Relaxed structures from a DFT study of pyridine adsorbed on Ru(0001), with a quarter layer of O in hcp hollows (2×2)

They can include metastable forms and reference structures, such as a clean host or a free molecule. Learned potentials proposed many of the starting structures, and made any amorphous part.

A slab (C5H5NO4Ru64), relaxed in r2SCAN+rVV10 with the first 32 atoms held:
79
Lattice="10.788 0 0 -5.394 9.3427 0 0 0 28" pbc="T T F"
Ru 0 1.557 5
Ru 2.697 1.557 5
Ru 5.394 1.557 5
Ru 8.091 1.557 5
Ru -1.349 3.893 5
Ru 1.349 3.893 5
Ru 4.045 3.893 5
Ru 6.743 3.893 5
Ru -2.697 6.229 5
Ru 0 6.229 5
Ru 2.697 6.229 5
Ru 5.394 6.229 5
Ru -4.045 8.564 5
Ru -1.349 8.564 5
Ru 1.349 8.564 5
Ru 4.045 8.564 5
Ru 1.349 0.779 7.126
Ru 4.045 0.779 7.126
Ru 6.743 0.779 7.126
Ru 9.44 0.779 7.126
Ru 0 3.114 7.126
Ru 2.697 3.114 7.126
Ru 5.394 3.114 7.126
Ru 8.091 3.114 7.126
Ru -1.349 5.45 7.126
Ru 1.349 5.45 7.126
Ru 4.045 5.45 7.126
Ru 6.743 5.45 7.126
Ru -2.697 7.786 7.126
Ru 0 7.786 7.126
Ru 2.697 7.786 7.126
Ru 5.394 7.786 7.126
Ru 0.007 1.556 9.214
Ru 5.399 1.555 9.214
Ru -2.689 6.224 9.211
Ru 2.702 6.224 9.213
Ru 2.702 1.543 9.278
Ru 8.095 1.529 9.268
Ru -1.319 3.903 9.274
Ru 1.333 3.902 9.283
Ru 4.061 3.896 9.278
Ru 6.72 3.908 9.269
Ru 0.006 6.198 9.274
Ru 5.402 6.201 9.265
Ru -4.017 8.572 9.265
Ru -1.372 8.577 9.269
Ru 1.375 8.576 9.268
Ru 4.02 8.58 9.264
Ru 1.416 0.718 11.338
Ru 8.091 3.114 11.266
Ru 4.132 5.423 11.337
Ru 0.001 7.786 11.266
Ru 5.393 7.787 11.26
Ru 3.976 0.72 11.352
Ru 6.824 0.733 11.36
Ru 9.357 0.733 11.357
Ru 2.707 3.109 11.378
Ru -0.009 3.203 11.36
Ru 5.41 3.205 11.352
Ru -1.267 5.403 11.363
Ru 1.267 5.415 11.36
Ru 6.666 5.408 11.359
Ru -2.699 7.874 11.36
Ru 2.695 7.882 11.356
O -0.011 1.555 12.492
O 5.396 1.557 12.491
O -2.693 6.227 12.498
O 2.692 6.243 12.49
N 2.881 3.015 13.585
H 1.871 1.212 13.74
H 3.905 4.811 13.723
C 2.441 1.952 14.284
C 3.569 3.946 14.274
C 2.687 1.772 15.634
C 3.855 3.839 15.623
H 2.308 0.883 16.119
H 4.423 4.627 16.099
C 3.417 2.727 16.324
H 3.636 2.609 17.378

A slab (C5H5NO4Ru64), relaxed in r2SCAN+rVV10 with the first 32 atoms held:
79
Lattice="10.788 0 0 -5.394 9.3427 0 0 0 28" pbc="T T F"
Ru 0 1.557 5
Ru 2.697 1.557 5
Ru 5.394 1.557 5
Ru 8.091 1.557 5
Ru -1.349 3.893 5
Ru 1.349 3.893 5
Ru 4.045 3.893 5
Ru 6.743 3.893 5
Ru -2.697 6.229 5
Ru 0 6.229 5
Ru 2.697 6.229 5
Ru 5.394 6.229 5
Ru -4.045 8.564 5
Ru -1.349 8.564 5
Ru 1.349 8.564 5
Ru 4.045 8.564 5
Ru 1.349 0.779 7.126
Ru 4.045 0.779 7.126
Ru 6.743 0.779 7.126
Ru 9.44 0.779 7.126
Ru 0 3.114 7.126
Ru 2.697 3.114 7.126
Ru 5.394 3.114 7.126
Ru 8.091 3.114 7.126
Ru -1.349 5.45 7.126
Ru 1.349 5.45 7.126
Ru 4.045 5.45 7.126
Ru 6.743 5.45 7.126
Ru -2.697 7.786 7.126
Ru 0 7.786 7.126
Ru 2.697 7.786 7.126
Ru 5.394 7.786 7.126
Ru 0.007 1.556 9.214
Ru 5.399 1.555 9.214
Ru -2.689 6.224 9.21
Ru 2.702 6.224 9.213
Ru 2.703 1.543 9.276
Ru 8.095 1.529 9.268
Ru -1.319 3.903 9.275
Ru 1.334 3.902 9.283
Ru 4.061 3.897 9.28
Ru 6.719 3.907 9.271
Ru 0.006 6.197 9.273
Ru 5.401 6.199 9.266
Ru -4.018 8.57 9.264
Ru -1.373 8.576 9.266
Ru 1.375 8.576 9.267
Ru 4.02 8.58 9.264
Ru 1.414 0.717 11.335
Ru 3.978 0.719 11.347
Ru 8.091 3.114 11.267
Ru 4.133 5.421 11.342
Ru 0.001 7.786 11.264
Ru 5.392 7.785 11.26
Ru 6.824 0.733 11.36
Ru 9.359 0.735 11.358
Ru 2.704 3.104 11.379
Ru -0.009 3.204 11.361
Ru 5.407 3.206 11.357
Ru -1.267 5.404 11.363
Ru 1.268 5.416 11.358
Ru 6.666 5.408 11.361
Ru -2.698 7.873 11.358
Ru 2.696 7.885 11.354
O -0.006 1.557 12.492
O 5.396 1.556 12.491
O -2.693 6.227 12.498
O 2.692 6.251 12.49
N 2.837 2.967 13.587
H 2.068 1.043 13.658
H 3.625 4.871 13.805
C 2.503 1.842 14.245
C 3.379 3.957 14.324
C 2.703 1.66 15.601
C 3.612 3.851 15.683
H 2.413 0.719 16.049
H 4.057 4.689 16.202
C 3.277 2.679 16.344
H 3.456 2.564 17.405

A slab (C5H5NO4Ru64), relaxed in r2SCAN+rVV10 with the first 32 atoms held:
79
Lattice="10.788 0 0 -5.394 9.3427 0 0 0 28" pbc="T T F"
Ru 0 1.557 5
Ru 2.697 1.557 5
Ru 5.394 1.557 5
Ru 8.091 1.557 5
Ru -1.349 3.893 5
Ru 1.349 3.893 5
Ru 4.045 3.893 5
Ru 6.743 3.893 5
Ru -2.697 6.229 5
Ru 0 6.229 5
Ru 2.697 6.229 5
Ru 5.394 6.229 5
Ru -4.045 8.564 5
Ru -1.349 8.564 5
Ru 1.349 8.564 5
Ru 4.045 8.564 5
Ru 1.349 0.779 7.126
Ru 4.045 0.779 7.126
Ru 6.743 0.779 7.126
Ru 9.44 0.779 7.126
Ru 0 3.114 7.126
Ru 2.697 3.114 7.126
Ru 5.394 3.114 7.126
Ru 8.091 3.114 7.126
Ru -1.349 5.45 7.126
Ru 1.349 5.45 7.126
Ru 4.045 5.45 7.126
Ru 6.743 5.45 7.126
Ru -2.697 7.786 7.126
Ru 0 7.786 7.126
Ru 2.697 7.786 7.126
Ru 5.394 7.786 7.126
Ru 0.009 1.552 9.213
Ru 5.4 1.552 9.213
Ru -2.69 6.226 9.21
Ru 2.704 6.222 9.214
Ru 2.701 1.538 9.286
Ru 8.096 1.526 9.267
Ru -1.323 3.906 9.265
Ru 1.338 3.9 9.275
Ru 4.06 3.897 9.278
Ru 6.721 3.909 9.261
Ru 0.004 6.2 9.272
Ru 5.4 6.2 9.273
Ru -4.017 8.576 9.275
Ru -1.373 8.58 9.271
Ru 1.377 8.573 9.268
Ru 4.022 8.577 9.265
Ru 8.091 3.113 11.26
Ru -0.018 3.192 11.335
Ru 5.414 3.193 11.334
Ru 0 7.787 11.266
Ru 5.394 7.786 11.266
Ru 1.429 0.719 11.363
Ru 3.974 0.724 11.36
Ru 6.832 0.725 11.358
Ru 9.359 0.73 11.357
Ru 2.698 3.124 11.377
Ru -1.265 5.399 11.36
Ru 1.265 5.418 11.353
Ru 4.14 5.413 11.355
Ru 6.668 5.404 11.36
Ru -2.696 7.869 11.363
Ru 2.697 7.87 11.359
O -0.002 1.536 12.492
O 5.409 1.536 12.491
O -2.69 6.221 12.498
O 2.705 6.22 12.492
N 2.701 3.32 13.583
H 0.634 3.326 13.731
H 4.769 3.33 13.726
C 1.557 3.458 14.279
C 3.848 3.461 14.276
C 1.517 3.756 15.629
C 3.89 3.759 15.626
H 0.554 3.859 16.111
H 4.854 3.866 16.105
C 2.704 3.921 16.323
H 2.705 4.166 17.378

A slab (C5H5NO4Ru64), relaxed in r2SCAN+rVV10 with the first 32 atoms held:
79
Lattice="10.788 0 0 -5.394 9.3427 0 0 0 28" pbc="T T F"
Ru 0 1.557 5
Ru 2.697 1.557 5
Ru 5.394 1.557 5
Ru 8.091 1.557 5
Ru -1.349 3.893 5
Ru 1.349 3.893 5
Ru 4.045 3.893 5
Ru 6.743 3.893 5
Ru -2.697 6.229 5
Ru 0 6.229 5
Ru 2.697 6.229 5
Ru 5.394 6.229 5
Ru -4.045 8.564 5
Ru -1.349 8.564 5
Ru 1.349 8.564 5
Ru 4.045 8.564 5
Ru 1.349 0.779 7.126
Ru 4.045 0.779 7.126
Ru 6.743 0.779 7.126
Ru 9.44 0.779 7.126
Ru 0 3.114 7.126
Ru 2.697 3.114 7.126
Ru 5.394 3.114 7.126
Ru 8.091 3.114 7.126
Ru -1.349 5.45 7.126
Ru 1.349 5.45 7.126
Ru 4.045 5.45 7.126
Ru 6.743 5.45 7.126
Ru -2.697 7.786 7.126
Ru 0 7.786 7.126
Ru 2.697 7.786 7.126
Ru 5.394 7.786 7.126
Ru 5.394 1.547 9.227
Ru 0.008 1.553 9.227
Ru -2.696 6.232 9.218
Ru 2.703 6.223 9.213
Ru -4.02 8.574 9.249
Ru 2.717 1.524 9.27
Ru 8.1 1.526 9.263
Ru -1.319 3.905 9.271
Ru 1.323 3.905 9.274
Ru 4.076 3.904 9.263
Ru 6.723 3.913 9.26
Ru 0.005 6.199 9.271
Ru 5.398 6.194 9.264
Ru -1.358 8.584 9.264
Ru 1.372 8.57 9.268
Ru 4.017 8.577 9.258
Ru 5.386 7.779 11.249
Ru 1.381 0.713 11.338
Ru 2.685 3.122 11.301
Ru 8.088 3.117 11.259
Ru 5.424 3.215 11.338
Ru -2.71 7.839 11.32
Ru -0.004 7.789 11.268
Ru 6.837 0.728 11.354
Ru 9.349 0.727 11.358
Ru -0.011 3.214 11.363
Ru -1.267 5.41 11.366
Ru 1.265 5.415 11.363
Ru 4.127 5.415 11.356
Ru 6.665 5.411 11.367
Ru 2.694 7.868 11.36
Ru 3.956 0.732 11.49
O -0.029 1.563 12.491
O 5.51 1.612 12.497
O -2.69 6.226 12.516
O 2.7 6.223 12.51
H 3.436 3.145 13.112
N 3.02 1.086 13.407
C 2.753 2.4 13.62
H -2.639 8.484 14.053
C 2.51 0.178 14.259
C 1.937 2.833 14.656
H 1.746 3.893 14.764
C 1.701 0.546 15.32
C 1.387 1.889 15.508
H -4.085 9.121 15.973
H 0.728 2.192 16.312

A slab (C5H5NO4Ru64), relaxed in rev-vdW-DF2 with the first 32 atoms held:
79
Lattice="10.8452 0 0 -5.4226 9.3922 0 0 0 28.1484" pbc="T T F"
Ru 0 1.565 5.027
Ru 2.711 1.565 5.027
Ru 5.423 1.565 5.027
Ru 8.134 1.565 5.027
Ru -1.356 3.914 5.027
Ru 1.356 3.914 5.027
Ru 4.066 3.914 5.027
Ru 6.779 3.914 5.027
Ru -2.711 6.262 5.027
Ru 0 6.262 5.027
Ru 2.711 6.262 5.027
Ru 5.423 6.262 5.027
Ru -4.066 8.609 5.027
Ru -1.356 8.609 5.027
Ru 1.356 8.609 5.027
Ru 4.066 8.609 5.027
Ru 1.356 0.783 7.164
Ru 4.066 0.783 7.164
Ru 6.779 0.783 7.164
Ru 9.49 0.783 7.164
Ru 0 3.131 7.164
Ru 2.711 3.131 7.164
Ru 5.423 3.131 7.164
Ru 8.134 3.131 7.164
Ru -1.356 5.479 7.164
Ru 1.356 5.479 7.164
Ru 4.066 5.479 7.164
Ru 6.779 5.479 7.164
Ru -2.711 7.827 7.164
Ru 0 7.827 7.164
Ru 2.711 7.827 7.164
Ru 5.423 7.827 7.164
Ru 2.715 1.548 9.334
Ru 8.139 1.536 9.313
Ru 0.009 1.56 9.264
Ru 5.428 1.56 9.263
Ru -1.334 3.926 9.31
Ru 1.347 3.92 9.322
Ru 4.079 3.917 9.328
Ru 6.757 3.928 9.309
Ru 0.002 6.235 9.317
Ru 5.426 6.235 9.321
Ru -2.705 6.259 9.262
Ru 2.718 6.255 9.265
Ru -4.041 8.621 9.322
Ru -1.379 8.625 9.317
Ru 1.382 8.618 9.314
Ru 4.046 8.621 9.312
Ru 8.133 3.129 11.322
Ru 0.001 7.828 11.326
Ru 5.423 7.827 11.329
Ru 1.435 0.724 11.423
Ru 3.999 0.729 11.418
Ru 6.87 0.728 11.415
Ru 9.413 0.737 11.417
Ru 2.707 3.142 11.446
Ru -0.021 3.204 11.391
Ru 5.442 3.208 11.396
Ru -1.273 5.429 11.417
Ru 4.16 5.441 11.418
Ru 6.706 5.435 11.42
Ru 1.274 5.452 11.407
Ru -2.711 7.907 11.422
Ru 2.712 7.908 11.419
O 0.002 1.547 12.559
O 5.444 1.539 12.554
O -2.703 6.253 12.565
O 2.719 6.253 12.56
N 2.666 3.317 13.658
H 0.599 3.584 13.741
H 4.726 3.077 13.861
C 1.517 3.561 14.328
C 3.803 3.292 14.392
C 1.463 3.793 15.696
C 3.828 3.516 15.763
H 0.495 3.99 16.157
H 4.787 3.482 16.281
C 2.64 3.777 16.438
H 2.631 3.964 17.512

A slab (C5H5NO4Ru64), relaxed in vdW-DF2 with the first 32 atoms held:
79
Lattice="11.1785 0 0 -5.5893 9.6809 0 0 0 29.0136" pbc="T T F"
Ru 0 1.613 5.181
Ru 2.795 1.613 5.181
Ru 5.589 1.613 5.181
Ru 8.384 1.613 5.181
Ru -1.398 4.034 5.181
Ru 1.398 4.034 5.181
Ru 4.191 4.034 5.181
Ru 6.987 4.034 5.181
Ru -2.795 6.455 5.181
Ru 0 6.455 5.181
Ru 2.795 6.455 5.181
Ru 5.589 6.455 5.181
Ru -4.191 8.874 5.181
Ru -1.398 8.874 5.181
Ru 1.398 8.874 5.181
Ru 4.191 8.874 5.181
Ru 1.398 0.807 7.384
Ru 4.191 0.807 7.384
Ru 6.987 0.807 7.384
Ru 9.782 0.807 7.384
Ru 0 3.227 7.384
Ru 2.795 3.227 7.384
Ru 5.589 3.227 7.384
Ru 8.384 3.227 7.384
Ru -1.398 5.647 7.384
Ru 1.398 5.647 7.384
Ru 4.191 5.647 7.384
Ru 6.987 5.647 7.384
Ru -2.795 8.068 7.384
Ru 0 8.068 7.384
Ru 2.795 8.068 7.384
Ru 5.589 8.068 7.384
Ru 0.009 1.61 9.541
Ru 5.595 1.611 9.54
Ru 2.803 6.449 9.54
Ru -2.79 6.451 9.537
Ru 2.797 1.599 9.626
Ru 8.391 1.579 9.602
Ru -1.37 4.049 9.601
Ru 1.388 4.038 9.613
Ru 4.208 4.04 9.629
Ru 6.956 4.05 9.602
Ru -0.001 6.423 9.598
Ru 5.591 6.42 9.613
Ru -4.162 8.889 9.612
Ru -1.427 8.89 9.598
Ru 1.431 8.886 9.602
Ru 4.167 8.889 9.601
Ru 8.382 3.225 11.663
Ru 1.305 5.621 11.744
Ru 0.001 8.07 11.66
Ru 5.589 8.068 11.67
Ru 1.492 0.737 11.779
Ru 4.116 0.738 11.756
Ru 7.097 0.743 11.768
Ru 9.697 0.756 11.774
Ru 2.786 3.23 11.802
Ru -0.022 3.324 11.752
Ru 5.608 3.329 11.767
Ru -1.301 5.592 11.77
Ru 4.299 5.6 11.781
Ru 6.904 5.598 11.777
Ru -2.793 8.165 11.776
Ru 2.797 8.168 11.774
O 0.01 1.612 12.902
O 5.623 1.598 12.891
O -2.783 6.448 12.91
O 2.802 6.45 12.902
N 2.653 3.254 14.142
H 1.022 4.547 14.17
H 4.272 1.974 14.409
C 1.689 3.962 14.786
C 3.495 2.52 14.917
C 1.528 3.955 16.169
C 3.393 2.464 16.306
H 0.732 4.542 16.608
H 4.096 1.856 16.857
C 2.391 3.189 16.952
H 2.288 3.159 18.029
